Relaxed crystal structures

SrTeF6 (P4/nmm), relaxed in r2SCAN:
{"group": "P4/nmm", "origin": 2, "cell": {"a": 5.262, "c": 8.778}, "sites": [["Sr", "2c", 0.25, 0.25, 0.1163], ["Te", "2c", 0.25, 0.25, 0.6249], ["F", "2a", 0.75, 0.25, 0], ["F", "2c", 0.25, 0.25, 0.8424], ["F", "8j", 0.0084, 0.0084, 0.3282]]}

SrTeF6 (P-1), relaxed in r2SCAN:
{"group": "P-1", "cell": {"a": 4.4, "b": 7.34, "c": 8.457, "alpha": 75.08, "beta": 76.86, "gamma": 83.62}, "sites": [["Sr", "2i", 0.7859, 0.1928, 0.8458], ["Te", "2i", 0.7965, 0.2999, 0.3213], ["F", "2i", 0.2892, 0.0575, 0.8938], ["F", "2i", 0.8084, 0.3382, 0.0813], ["F", "2i", 0.0995, 0.0826, 0.3009], ["F", "2i", 0.659, 0.5719, 0.2946], ["F", "2i", -0.0611, 0.2992, 0.5281], ["F", "2i", 0.1778, 0.4234, 0.2305]]}

SrTeF6 (P21/c), relaxed in r2SCAN:
{"group": "P2_1/c", "cell": {"a": 4.575, "b": 15.796, "c": 6.998, "beta": 99.91}, "sites": [["Sr", "4e", 0.2951, 0.925, 0.1566], ["Te", "4e", 0.135, 0.1654, 0.3638], ["F", "4e", 0.7662, 0.9458, 0.0456], ["F", "4e", 0.2716, 0.0461, 0.3927], ["F", "4e", 0.7744, 0.1262, 0.1881], ["F", "4e", 0.385, 0.1868, 0.6219], ["F", "4e", 0.9167, 0.2702, 0.4064], ["F", "4e", 0.8947, 0.1239, 0.5386]]}

SrTeF6 (I-4), relaxed in r2SCAN:
{"group": "I-4", "cell": {"a": 12.462, "c": 8.481}, "sites": [["Sr", "8g", 0.0215, 0.1503, 0.1664], ["Te", "8g", 0.3244, 0.2478, 0.0346], ["F", "8g", 0.0117, 0.1169, 0.8849], ["F", "8g", 0.1709, 0.2809, 0.0713], ["F", "8g", 0.2659, 0.1318, 0.8977], ["F", "8g", 0.3765, 0.3904, 0.0997], ["F", "8g", 0.4556, 0.2263, 0.9093], ["F", "8g", 0.2939, 0.3305, 0.8517]]}

SrTeF6 (P212121), relaxed in r2SCAN:
{"group": "P2_12_12_1", "cell": {"a": 4.462, "b": 7.284, "c": 15.828}, "sites": [["Sr", "4a", 0.5381, 0.4035, 0.9241], ["Te", "4a", 0.3371, 0.6248, 0.1637], ["F", "4a", 0.0398, 0.2947, 0.9488], ["F", "4a", 0.4317, 0.6319, 0.0419], ["F", "4a", 0.0788, 0.4165, 0.1349], ["F", "4a", 0.4389, 0.8921, 0.1709], ["F", "4a", 0.0936, 0.6382, 0.2683], ["F", "4a", -0.0123, 0.7462, 0.1225]]}

SrTeF6 (Fdd2), relaxed in r2SCAN:
{"group": "Fdd2", "cell": {"a": 15.266, "b": 30.552, "c": 4.544}, "sites": [["Sr", "16b", 0.3198, 0.9621, 0.745], ["Te", "16b", 0.4329, 0.0813, 1.0604], ["F", "16b", 0.2762, 0.9734, 0.249], ["F", "16b", 0.422, 0.0204, 0.9189], ["F", "16b", 0.3344, 0.0674, 0.3246], ["F", "16b", 0.5575, 0.0857, 0.9238], ["F", "16b", 0.454, 0.1332, 0.317], ["F", "16b", 0.4935, 0.0535, 0.3677]]}

SrTeF6 (R-3), relaxed in r2SCAN:
{"group": "R-3", "cell": {"a": 7.177, "c": 7.377}, "sites": [["Sr", "3a", 0, 0, 0], ["Te", "3b", 0, 0, 0.5], ["F", "18f", 0.0579, 0.2415, 0.6864]]}

SrTeF6 (P21/c), relaxed in r2SCAN:
{"group": "P2_1/c", "cell": {"a": 9.532, "b": 4.47, "c": 14.705, "beta": 122.46}, "sites": [["Sr", "4e", 0.8356, 0.6603, 0.7587], ["Te", "4e", 0.2949, 0.8427, 0.0438], ["F", "4e", 0.8851, 0.1559, 0.7138], ["F", "4e", 0.0533, 0.8685, 0.9398], ["F", "4e", 0.3219, 0.1243, 0.9483], ["F", "4e", 0.2356, 0.7439, 0.1504], ["F", "4e", 0.5244, -0.0738, 0.1684], ["F", "4e", 0.2596, 0.2217, 0.0862]]}

SrTeF6 (P21/c), relaxed in r2SCAN:
{"group": "P2_1/c", "cell": {"a": 4.287, "b": 13.795, "c": 9.197, "beta": 116.52}, "sites": [["Sr", "4e", 0.6398, 0.0913, 0.8595], ["Te", "4e", 0.2003, 0.1521, 0.3311], ["F", "4e", 0.1573, 1.0022, 0.8802], ["F", "4e", 0.1989, 0.1606, 0.1157], ["F", "4e", 0.5157, 0.0425, 0.3585], ["F", "4e", 0.0849, 0.2968, 0.3049], ["F", "4e", 0.3827, 0.1516, 0.5715], ["F", "4e", 0.6362, 0.2176, 0.3971]]}

SrTeF6 (P21/c), relaxed in r2SCAN:
{"group": "P2_1/c", "cell": {"a": 4.532, "b": 12.461, "c": 8.3, "beta": 101.86}, "sites": [["Sr", "4e", 0.3469, 0.9937, 0.2036], ["Te", "4e", 0.071, 0.2759, 0.9673], ["F", "4e", 0.7964, 0.9569, 0.0898], ["F", "4e", 0.2646, 0.1927, 0.1741], ["F", "4e", 0.6973, 0.1883, 0.9441], ["F", "4e", 0.3373, 0.406, 0.0254], ["F", "4e", 0.8165, 0.3842, 0.8324], ["F", "4e", 0.8972, 0.339, 0.1353]]}

SrTeF6 (Fdd2), relaxed in r2SCAN:
{"group": "Fdd2", "cell": {"a": 17.451, "b": 24.98, "c": 4.559}, "sites": [["Sr", "16b", 0.3408, 0.9959, 0.74], ["Te", "16b", 0.2504, 0.1454, 0.9789], ["F", "16b", 0.2951, 0.9846, 0.2475], ["F", "16b", 0.3343, 0.0946, 0.8691], ["F", "16b", 0.2241, 0.0947, 0.2966], ["F", "16b", 0.3017, 0.2064, 0.7837], ["F", "16b", 0.1933, 0.1993, 0.2122], ["F", "16b", 0.3272, 0.1628, 0.2574]]}

SrTeF6 (Pna21), relaxed in r2SCAN:
{"group": "Pna2_1", "cell": {"a": 8.59, "b": 12.612, "c": 4.636}, "sites": [["Sr", "4a", 0.1833, 0.9748, 0.27], ["Te", "4a", 0.9981, 0.2741, 0.2434], ["F", "4a", 0.0924, 0.9682, 0.7767], ["F", "4a", 0.1643, 0.1704, 0.3672], ["F", "4a", 0.9723, 0.1976, 0.8655], ["F", "4a", 0.0902, 0.377, 0.5129], ["F", "4a", 0.9073, 0.4011, 1.0608], ["F", "4a", 0.1753, 0.3212, 1.0346]]}

SrTeF6 (P21/c), relaxed in r2SCAN:
{"group": "P2_1/c", "cell": {"a": 8.346, "b": 7.519, "c": 8.476, "beta": 118.66}, "sites": [["Sr", "4e", 0.09, 0.1687, 0.2055], ["Te", "4e", 0.3613, 0.5845, 0.2213], ["F", "4e", 0.0092, 0.1354, 0.8924], ["F", "4e", 0.1094, 0.5249, 0.1731], ["F", "4e", 0.2436, 0.7064, 0.9819], ["F", "4e", 0.3003, 0.1101, 0.556], ["F", "4e", 0.3985, 0.0292, 0.2631], ["F", "4e", 0.4062, 0.1254, 0.8785]]}
